Relaxed surfaces of TiVO4 (Pmm2)

Miller indices refer to the conventional cell with roughly a = 3.7 Å, b = 3.0 Å, c = 6.2 Å. A slab's termination, or an adsorbate's site, needn't be the most stable one. Unless it was free, the lattice is the bulk crystal's, which may come from another functional.

A (001) slab (8 O, 2 Ti and 2 V atoms, net moment 2 μB), relaxed in r2SCAN+rVV10 with the first 6 atoms held:
12
Lattice="2.9679 0 0 0 3.7417 0 0 0 24.7523" pbc="T T F"
O 1.484 0 9.97
V 1.484 1.871 10.53
O 0 1.871 11.497
O 1.484 0 13.255
Ti 0 0 14.3
O 0 1.871 14.888
O 1.484 0 7.345
Ti 0 0 8.387
O 0 1.871 8.984
O 1.484 0 15.878
V 1.484 1.871 16.434
O 0 1.871 17.408
